Relaxed surfaces of Fe2Mn3Si3 (P63/mcm)

Miller indices refer to the conventional cell with roughly a = 6.9 Å, c = 4.8 Å. A slab's termination, or an adsorbate's site, needn't be the most stable one. Unless it was free, the lattice is the bulk crystal's, which may come from another functional.

A (0001) slab (8 Fe, 12 Mn and 12 Si atoms, net moment 55.9 μB), relaxed in r2SCAN:
32
Lattice="6.9191 0 0 -3.4595 5.9921 0 0 0 23.6838" pbc="T T F"
Fe 0 3.995 7.268
Si 2.755 0.02 8.203
Si 5.524 2.376 8.203
Si 2.099 3.596 8.203
Mn 0.851 1.513 8.419
Mn -2.575 4.498 8.419
Mn 1.723 5.973 8.419
Fe 3.46 1.997 9.306
Fe 0 3.995 9.565
Si 4.126 0.007 10.682
Mn -0.825 1.439 10.667
Si 1.403 2.415 10.682
Si 4.85 3.57 10.682
Mn 2.626 4.558 10.667
Mn -1.801 5.987 10.667
Fe 3.46 1.997 11.736
Fe 0 3.995 11.948
Mn 5.26 0.005 13.016
Mn 0.834 1.434 13.016
Si -1.39 2.423 13.002
Si 2.057 3.577 13.002
Mn 4.285 4.553 13.016
Si -0.666 5.985 13.002
Fe 3.46 1.997 14.118
Fe 0 3.995 14.378
Mn 1.736 0.019 15.265
Mn 6.034 1.494 15.265
Mn 2.608 4.479 15.265
Si 1.361 2.396 15.48
Si -2.065 3.616 15.48
Si 0.704 5.972 15.48
Fe 3.46 1.997 16.416

A (0001) slab with H added as an adsorbate (8 Fe, 1 H, 12 Mn and 12 Si atoms, net moment 55 μB), relaxed in r2SCAN with the first 17 atoms held:
33
Lattice="6.9191 0 0 -3.4595 5.9921 0 0 0 23.6838" pbc="T T F"
Fe 0 3.995 6.018
Si 2.755 0.02 6.953
Si 5.524 2.376 6.953
Si 2.099 3.596 6.953
Mn 0.851 1.513 7.169
Mn -2.575 4.498 7.169
Mn 1.723 5.973 7.169
Fe 3.46 1.997 8.056
Fe 0 3.995 8.315
Si 4.126 0.007 9.432
Mn -0.825 1.439 9.417
Si 1.403 2.415 9.432
Si 4.85 3.57 9.432
Mn 2.626 4.558 9.417
Mn -1.801 5.987 9.417
Fe 3.46 1.997 10.486
Fe 0 3.995 10.698
Mn 5.259 0.011 11.744
Mn 0.839 1.433 11.744
Mn 4.28 4.549 11.744
Si -1.381 2.42 11.776
Si 2.055 3.585 11.776
Si -0.673 5.979 11.775
Fe 3.46 1.997 12.85
Fe 0 3.995 13.124
Mn 1.639 0.015 14.052
Mn 6.085 1.413 14.053
Mn 2.653 4.566 14.051
Si 1.403 2.444 14.155
Si -2.045 3.556 14.157
Si 0.641 5.986 14.158
H 0 0.001 14.836
Fe 3.457 2 15.144
